Relaxed structures from a DFT study of an O vacancy holding one H in amorphous In-Ga-Zn oxide (In:Ga:Zn = 1:4:1)

They can include metastable forms and reference structures, such as a clean host or a free molecule. Learned potentials proposed many of the starting structures, and made any amorphous part.

A periodic cell (Ga48HIn12O101Zn12, charge +1), relaxed in HSE06:
174
Lattice="12.8856 0 0 0 12.8856 0 0 0 12.8856" pbc="T T T"
Ga 5.589 3.018 0.023
In 11.852 8.319 0.016
O 9.844 4.301 0.136
In 1.607 3.319 0.158
O 7.378 3.501 0.224
Ga 1.889 7.854 0.207
O 12.238 3.038 0.266
O 4.477 12.178 0.303
O 5.659 8.505 0.378
Ga 6.256 0.039 0.452
Ga 9.021 2.552 0.621
O 4.189 4.096 0.562
O 8.367 0.778 0.809
Ga 1.736 10.828 0.844
O 2.788 9.295 0.94
Ga 11.396 11.67 0.981
O 5.452 1.565 1.119
O 3.535 6.698 1.094
O 12.326 0.365 1.206
O 12.75 10.372 1.153
O 8.18 8.901 1.275
O 0.59 7.528 1.445
Ga 10.55 6.145 1.488
Zn 6.462 9.942 1.474
Ga 4.319 8.299 1.626
Ga 7.572 7.18 1.734
O 6.884 11.742 1.72
O 1.662 4.575 1.826
In 3.721 0.621 1.909
O 10.914 8.042 1.916
O 9.859 11.269 1.862
O 2.088 1.957 1.985
O 2.044 12.194 1.987
Ga 11.674 3.249 2.095
O 10.048 2.432 2.18
Zn 3.635 5.08 2.219
Ga 8.515 12.467 2.205
O 11.706 5.053 2.373
O 8.927 6.044 2.402
Ga 0.747 0.661 2.519
O 6.036 6.792 2.64
Zn 9.708 9.466 2.738
Zn 0.55 5.983 2.82
O 5.037 9.498 2.764
In 12.683 9.061 2.932
O 12.86 2.397 3.281
Ga 1.669 3.369 3.306
O 6.213 3.812 3.817
O 3.491 3.941 3.795
O 8.428 0.246 3.896
O 4.224 1.175 3.867
O 2.917 6.891 3.948
O 8.66 8.324 3.925
Zn 9.718 1.764 3.983
O 1.484 9.823 4.018
O 11.235 10.095 3.978
Ga 9.214 6.636 4.139
O 0.191 7.445 4.22
O 0.772 0.126 4.33
Ga 6.04 6.678 4.442
Ga 4.941 2.742 4.54
O 1.126 4.76 4.483
In 4.845 10.077 4.664
Ga 2 8.208 4.835
O 3.525 11.668 4.788
Ga 1.7 11.498 4.881
O 11.036 0.875 5.028
O 9.215 3.404 4.962
Ga 7.517 3.961 4.983
Ga 2.986 5.353 5.002
O 7.715 5.918 5.117
O 10.62 6.076 5.107
O 6.167 8.379 5.305
Ga 4.727 0.114 5.385
Ga 12.747 1.552 5.387
O 6.09 11.612 5.362
Ga 7.819 12.201 5.363
O 6.077 1.439 5.627
O 4.799 5.902 5.615
Zn 8.02 8.987 5.644
O 8.883 10.692 5.606
Ga 12.099 7.188 5.737
Ga 10.765 10.388 5.697
O 11.874 3.341 5.89
O 3.561 8.951 5.876
O 1.47 2.511 5.953
Ga 10.413 4.394 5.996
O 4.26 3.333 6.306
Ga 0.586 4.238 6.317
O 11.25 8.678 6.451
O 1.225 8.016 6.596
O 1.288 11.193 6.664
O 6.996 3.902 6.781
O 2.309 5.136 6.757
O 8.36 0.269 6.949
In 10.48 0.484 6.945
O 12.55 5.868 6.917
O 3.715 0.663 6.977
In 5.067 7.911 7.023
Ga 2.916 2.334 7.066
Ga 5.305 4.678 7.093
Ga 8.053 6.056 7.108
O 8.66 7.808 7.099
O 11.18 11.447 7.119
Zn 6.951 1.986 7.206
O 12.551 0.966 7.35
O 9.476 4.975 7.524
In 2.323 9.654 7.502
O 6.298 6.311 7.64
Ga 1.846 6.638 7.672
Ga 10.303 8.202 7.933
O 3.996 10.915 7.968
Zn 0.076 11.932 8.03
O 3.469 7.399 8.24
O 0.133 3.837 8.3
O 6.332 9.226 8.346
O 10.32 2.032 8.444
Ga 3.337 12.55 8.454
Ga 12.156 2.288 8.613
Ga 8.041 12.731 8.738
Ga 12.158 5.455 8.79
O 4.997 4.56 8.939
O 2.807 2.444 8.984
O 10.993 6.924 9.017
O 9.534 9.502 8.993
O 6.337 12.215 8.975
Ga 5.424 10.648 9.073
O 7.384 1.641 9.166
O 1.677 12.701 9.172
O 0.941 6.298 9.255
Ga 7.878 8.736 9.295
O 2.166 9.374 9.532
Zn 9.521 5.781 9.633
O 7.946 6.942 9.631
In 5.883 6.374 9.789
O 12.491 10.836 9.774
In 9.159 2.795 9.92
O 9.297 12.309 9.93
Ga 4.051 3.405 9.99
Zn 3.546 8.124 10.082
O 4.144 0.097 10.171
Ga 1.685 1.349 10.193
O 11.091 4.508 10.211
Ga 5.908 0.844 10.294
O 12.703 1.632 10.28
In 10.554 10.709 10.402
O 8.244 4.502 10.498
Ga 1.02 10.146 10.688
O 4.696 10.326 10.749
Ga 1.662 5.679 10.762
O 5.271 2.499 11.071
O 3.14 4.596 11.052
O 7.507 9.292 11.067
Zn 5.639 8.74 11.398
O 6.891 0.077 11.628
O 2.722 7.001 11.612
Ga 3.783 11.733 11.564
O 9.775 1.909 11.746
Zn 8.894 0.082 11.799
O 2.128 1.751 11.883
O 0.566 4.878 11.913
O 5.787 5.649 11.892
O 0.663 8.742 11.858
O 10.242 9.245 11.939
O 1.992 11.267 11.903
Ga 11.566 4.652 12.032
In 11.808 1.219 12.12
O 10.868 12.153 12.127
Ga 8.247 4.931 12.277
H 6.287 6.361 12.338
Ga 3.995 5.675 12.425
Ga 8.582 8.567 12.355
O 11.114 6.395 12.62
O 8.008 6.719 12.781

A periodic cell (Ga48HIn12O101Zn12, charge +1), relaxed in r2SCAN:
174
Lattice="12.8856 0 0 0 12.8856 0 0 0 12.8856" pbc="T T T"
Ga 5.552 3.034 0.04
In 11.911 8.306 0.049
In 1.626 3.296 0.122
O 9.76 4.372 0.121
O 12.199 3.052 0.274
O 7.32 3.564 0.266
Ga 1.979 7.827 0.263
O 4.455 12.32 0.324
Ga 6.28 0.13 0.473
O 4.13 4.125 0.469
Ga 8.983 2.611 0.618
O 5.829 8.34 0.589
O 8.34 0.82 0.815
Ga 1.788 10.78 0.879
O 2.884 9.281 0.978
Ga 11.416 11.659 0.983
O 3.56 6.695 1.064
O 12.331 0.37 1.204
O 5.473 1.638 1.205
O 12.772 10.368 1.185
O 8.21 9.001 1.329
Ga 10.399 6.127 1.402
O 0.63 7.534 1.484
Zn 6.447 9.996 1.511
Ga 7.368 7.286 1.598
O 6.857 11.793 1.735
O 1.597 4.58 1.784
Ga 4.407 8.17 1.823
O 10.895 8.017 1.915
O 9.869 11.296 1.865
In 3.727 0.623 1.956
O 2.08 1.962 1.953
O 2.049 12.173 2.018
Ga 11.65 3.274 2.109
Zn 3.58 5.082 2.142
O 10.026 2.442 2.165
Ga 8.519 12.486 2.201
O 8.766 6.114 2.344
O 11.604 5.084 2.352
Ga 0.751 0.645 2.511
O 5.915 6.838 2.708
Zn 9.701 9.47 2.729
Zn 0.455 5.983 2.792
O 5.039 9.552 2.824
In 12.695 9.056 2.959
O 12.848 2.398 3.275
Ga 1.655 3.381 3.278
O 3.486 3.972 3.729
O 6.208 3.805 3.761
O 8.423 0.261 3.897
O 4.165 1.174 3.907
Zn 9.735 1.754 3.969
O 2.982 6.962 3.973
O 8.671 8.401 3.991
O 11.235 10.106 3.985
Ga 9.149 6.68 4.053
O 1.498 9.811 4.08
O 0.789 0.125 4.329
O 0.204 7.44 4.264
O 1.115 4.8 4.434
Ga 4.938 2.738 4.493
Ga 6.013 6.694 4.502
In 4.861 10.029 4.769
O 3.545 11.641 4.826
O 9.249 3.414 4.904
Ga 7.544 3.947 4.897
Ga 1.999 8.202 4.917
Ga 1.716 11.5 4.898
O 11.046 0.835 4.995
Ga 2.989 5.372 4.968
O 10.549 6.095 5.037
O 7.697 5.916 5.096
Ga 12.746 1.557 5.345
Ga 4.737 0.101 5.401
O 6.183 8.349 5.429
O 6.104 11.6 5.416
Ga 7.821 12.214 5.367
O 6.085 1.428 5.605
O 4.791 5.888 5.668
Ga 12.001 7.179 5.698
Zn 8.032 9.014 5.702
Ga 10.77 10.392 5.707
O 8.894 10.721 5.668
O 1.463 2.534 5.876
O 11.874 3.321 5.851
Ga 10.435 4.415 5.961
O 3.599 8.904 6.018
O 4.213 3.32 6.209
Ga 0.572 4.263 6.265
O 11.239 8.685 6.473
O 7.031 3.86 6.699
O 2.278 5.146 6.725
O 1.272 7.997 6.694
O 1.32 11.214 6.694
O 12.411 5.816 6.837
O 8.367 0.305 6.94
In 10.5 0.47 6.927
O 3.702 0.665 6.962
Ga 2.884 2.327 7.006
Ga 5.324 4.589 7.009
Ga 8.105 6.035 7.042
O 8.652 7.798 7.13
Zn 6.992 1.97 7.175
In 5.118 7.848 7.193
O 11.196 11.428 7.158
O 12.59 0.96 7.334
O 9.509 4.957 7.518
In 2.34 9.681 7.576
O 6.358 6.177 7.716
Ga 1.973 6.635 7.737
Ga 10.284 8.225 7.964
O 4.041 10.936 8.037
Zn 0.088 11.92 8.046
O 0.118 3.854 8.289
O 10.328 2.037 8.399
O 3.594 7.204 8.44
O 6.331 9.207 8.446
Ga 3.349 12.575 8.454
Ga 12.158 2.293 8.57
Ga 12.145 5.478 8.709
Ga 8.083 12.755 8.735
O 5.111 4.16 8.82
O 2.694 2.432 8.916
O 11.038 6.959 9.039
O 6.374 12.237 8.988
O 9.499 9.491 9.059
Ga 5.47 10.665 9.142
O 7.432 1.677 9.158
O 0.914 6.303 9.216
O 1.69 12.643 9.212
Ga 7.849 8.704 9.414
O 2.299 9.359 9.61
O 8.017 6.909 9.689
In 6.384 5.547 9.766
Zn 9.6 5.861 9.754
O 12.551 10.789 9.761
In 9.232 2.855 9.904
O 9.336 12.336 9.933
Ga 3.986 3.264 9.973
O 4.152 0.275 10.12
Ga 1.619 1.349 10.145
O 10.967 4.473 10.21
Zn 3.692 8.091 10.22
Ga 5.972 0.9 10.273
O 12.661 1.635 10.265
In 10.604 10.727 10.399
O 8.104 4.478 10.519
Ga 1.652 5.631 10.702
Ga 1.089 10.139 10.714
O 3.176 4.595 10.905
O 4.802 10.741 10.905
O 5.293 2.522 11.094
O 7.411 9.183 11.17
H 4.628 9.832 11.239
O 6.906 0.127 11.638
O 2.652 6.913 11.628
Zn 5.749 8.043 11.565
Ga 3.648 12.1 11.602
O 5.822 5.851 11.733
Zn 8.897 0.108 11.799
O 2.196 1.719 11.817
O 9.752 1.951 11.752
O 0.546 4.726 11.769
O 0.74 8.778 11.922
O 1.981 11.334 11.942
Ga 11.551 4.627 12.031
O 10.308 9.301 11.97
In 11.781 1.23 12.136
O 10.864 12.168 12.13
Ga 8.097 5.036 12.326
Ga 4.066 5.699 12.29
Ga 8.649 8.667 12.418
O 11.182 6.381 12.589
O 8.18 6.816 12.784

A periodic cell (Ga48HIn12O101Zn12, charge +1), relaxed in HSE06:
174
Lattice="12.8856 0 0 0 12.8856 0 0 0 12.8856" pbc="T T T"
Ga 5.568 3.037 0.028
In 11.918 8.3 0.049
In 1.576 3.292 0.117
O 9.771 4.356 0.104
O 7.335 3.561 0.248
O 12.193 3.04 0.268
Ga 1.984 7.835 0.273
O 4.448 12.331 0.33
Ga 6.272 0.125 0.478
O 4.182 4.153 0.46
Ga 8.987 2.605 0.618
O 5.843 8.336 0.6
O 8.346 0.82 0.821
Ga 1.79 10.789 0.88
O 2.883 9.288 0.986
Ga 11.421 11.663 0.992
O 3.563 6.705 1.065
O 12.337 0.371 1.201
O 5.467 1.639 1.185
O 12.78 10.378 1.202
O 8.22 8.984 1.326
Ga 10.426 6.144 1.421
O 0.635 7.544 1.488
Zn 6.464 9.985 1.538
Ga 7.371 7.276 1.593
O 6.87 11.788 1.721
O 1.612 4.573 1.764
Ga 4.412 8.179 1.81
In 3.722 0.641 1.948
O 10.915 8.023 1.911
O 9.878 11.306 1.877
O 2.079 1.963 1.951
O 2.055 12.186 2.01
Ga 11.652 3.271 2.101
Zn 3.603 5.063 2.122
O 10.027 2.451 2.165
Ga 8.52 12.486 2.203
O 11.619 5.078 2.344
O 8.787 6.123 2.339
Ga 0.754 0.648 2.513
O 5.934 6.832 2.715
Zn 9.713 9.465 2.729
Zn 0.468 5.987 2.792
O 5.048 9.533 2.84
In 12.706 9.063 2.963
O 12.856 2.404 3.263
Ga 1.658 3.387 3.26
O 3.483 3.971 3.726
O 6.211 3.774 3.765
O 8.423 0.252 3.9
O 4.179 1.165 3.896
Zn 9.721 1.761 3.97
O 2.972 6.968 3.997
O 8.675 8.397 3.991
O 11.244 10.093 3.989
Ga 9.138 6.678 4.053
O 1.492 9.816 4.096
O 0.783 0.128 4.332
O 0.199 7.451 4.266
O 1.121 4.793 4.421
Ga 4.935 2.728 4.5
Ga 6.006 6.707 4.507
In 4.852 10.034 4.77
O 3.539 11.64 4.838
O 9.233 3.421 4.907
Ga 7.53 3.953 4.907
Ga 1.995 8.208 4.929
Ga 1.712 11.505 4.911
O 11.04 0.861 5.008
Ga 2.988 5.37 4.961
O 10.54 6.096 5.031
O 7.689 5.918 5.094
Ga 4.731 0.099 5.402
Ga 12.742 1.564 5.353
O 6.174 8.351 5.437
O 6.1 11.598 5.403
Ga 7.817 12.211 5.372
O 6.072 1.418 5.619
O 4.794 5.876 5.656
Ga 11.988 7.179 5.687
Zn 8.028 9.016 5.695
Ga 10.766 10.387 5.703
O 8.894 10.723 5.659
O 11.869 3.338 5.839
O 1.45 2.535 5.898
Ga 10.424 4.418 5.95
O 3.612 8.919 6.031
O 4.207 3.316 6.211
Ga 0.569 4.267 6.252
O 11.236 8.681 6.472
O 7.015 3.855 6.7
O 2.271 5.154 6.711
O 1.291 8.009 6.702
O 1.323 11.212 6.704
O 12.425 5.828 6.824
In 10.497 0.471 6.926
O 8.372 0.289 6.953
O 3.692 0.664 6.967
Ga 2.881 2.325 7.011
Ga 5.315 4.591 7.003
Ga 8.093 6.056 7.033
O 8.657 7.807 7.123
O 11.195 11.438 7.136
Zn 6.993 1.966 7.18
In 5.123 7.861 7.203
O 12.569 0.967 7.341
O 9.492 4.971 7.498
In 2.349 9.687 7.576
O 6.351 6.182 7.706
Ga 1.981 6.637 7.73
Ga 10.287 8.221 7.962
Zn 0.084 11.923 8.046
O 4.034 10.941 8.068
O 0.092 3.853 8.278
O 10.314 2.02 8.418
O 3.596 7.214 8.426
O 6.338 9.212 8.454
Ga 3.348 12.584 8.466
Ga 12.141 2.295 8.581
Ga 12.164 5.486 8.69
Ga 8.083 12.755 8.748
O 5.103 4.179 8.818
O 2.702 2.436 8.922
O 11.043 6.944 9.018
O 6.377 12.238 9
O 9.512 9.471 9.074
Ga 5.475 10.668 9.148
O 7.435 1.668 9.169
O 0.932 6.285 9.21
O 1.689 12.663 9.214
Ga 7.856 8.692 9.415
O 2.27 9.36 9.599
Zn 9.596 5.823 9.68
O 8.02 6.894 9.655
In 6.393 5.541 9.752
O 12.538 10.801 9.782
In 9.23 2.839 9.924
O 9.318 12.301 9.95
Ga 3.986 3.281 9.975
O 4.153 0.269 10.133
Ga 1.616 1.362 10.147
O 10.954 4.456 10.207
Zn 3.67 8.094 10.215
Ga 5.97 0.898 10.282
O 12.656 1.638 10.272
In 10.6 10.716 10.414
O 8.105 4.469 10.509
Ga 1.644 5.628 10.713
Ga 1.081 10.141 10.717
O 3.168 4.6 10.91
O 4.813 10.737 10.912
O 5.292 2.525 11.084
O 7.435 9.161 11.169
H 4.63 9.833 11.234
O 6.899 0.134 11.649
O 2.632 6.907 11.642
Zn 5.758 8.045 11.569
Ga 3.658 12.085 11.607
O 5.807 5.87 11.692
Zn 8.892 0.098 11.808
O 2.18 1.749 11.814
O 9.754 1.935 11.754
O 0.524 4.724 11.763
O 0.737 8.793 11.938
O 1.99 11.327 11.941
Ga 11.532 4.629 12.021
O 10.316 9.289 11.977
In 11.776 1.22 12.133
O 10.87 12.164 12.14
Ga 8.125 5.027 12.313
Ga 4.068 5.71 12.28
Ga 8.661 8.648 12.422
O 11.182 6.381 12.604
O 8.172 6.8 12.781
